Relaxed surfaces of Bi2Mg4O9 (P-3c1)

Miller indices refer to the conventional cell with roughly a = 5.3 Å, c = 14.2 Å. A slab's termination, or an adsorbate's site, needn't be the most stable one. Unless it was free, the lattice is the bulk crystal's, which may come from another functional.

A (0001) slab (8 Bi, 16 Mg and 36 O atoms), relaxed in r2SCAN with the first 32 atoms held:
60
Lattice="5.2872 0 0 -2.6436 4.5788 0 0 0 42.4457" pbc="T T F"
Mg 2.644 1.526 13.871
Mg 0 3.053 14.345
O 1.88 0.136 15.299
O 4.229 1.56 15.299
O 1.822 2.883 15.299
Bi 0 0 16.108
Mg 2.644 1.526 16.777
O 3.719 0 17.665
O 0.784 1.358 17.665
O -1.86 3.221 17.665
Mg 0 3.053 18.554
Bi 0 0 19.223
O -0.822 1.696 20.032
O 1.586 3.019 20.032
O -0.764 4.442 20.032
Mg 2.644 1.526 20.986
Mg 0 3.053 21.46
O 3.408 0.136 22.413
O 1.058 1.56 22.413
O 3.465 2.883 22.413
Bi 0 0 23.223
Mg 2.644 1.526 23.892
O 1.568 0 24.78
O -0.784 1.358 24.78
O 1.86 3.221 24.78
Mg 0 3.053 25.669
Bi 0 0 26.337
O 0.822 1.696 27.147
O -1.586 3.019 27.147
O 0.764 4.442 27.147
Mg 2.644 1.526 28.101
Mg 0 3.053 28.574
Mg 0 3.053 7.813
O 3.475 0.136 8.141
O 1.024 1.502 8.141
O 3.432 2.941 8.141
Bi 0 0 9.017
Mg 2.644 1.526 9.466
O 1.589 0 10.534
O -0.794 1.376 10.534
O 1.849 3.203 10.534
Mg 0 3.053 11.467
Bi 0 0 12.095
O 0.816 1.691 12.92
O -1.587 3.027 12.92
O 0.771 4.44 12.92
O 1.872 0.139 29.526
O 4.23 1.552 29.526
O 1.828 2.888 29.526
Bi 0 0 30.35
Mg 2.644 1.526 30.979
O 3.699 0 31.911
O 0.794 1.376 31.911
O -1.849 3.203 31.911
Mg 0 3.053 32.98
Bi 0 0 33.429
O -0.788 1.638 34.305
O 1.62 3.077 34.305
O -0.831 4.443 34.305
Mg 2.644 1.526 34.633
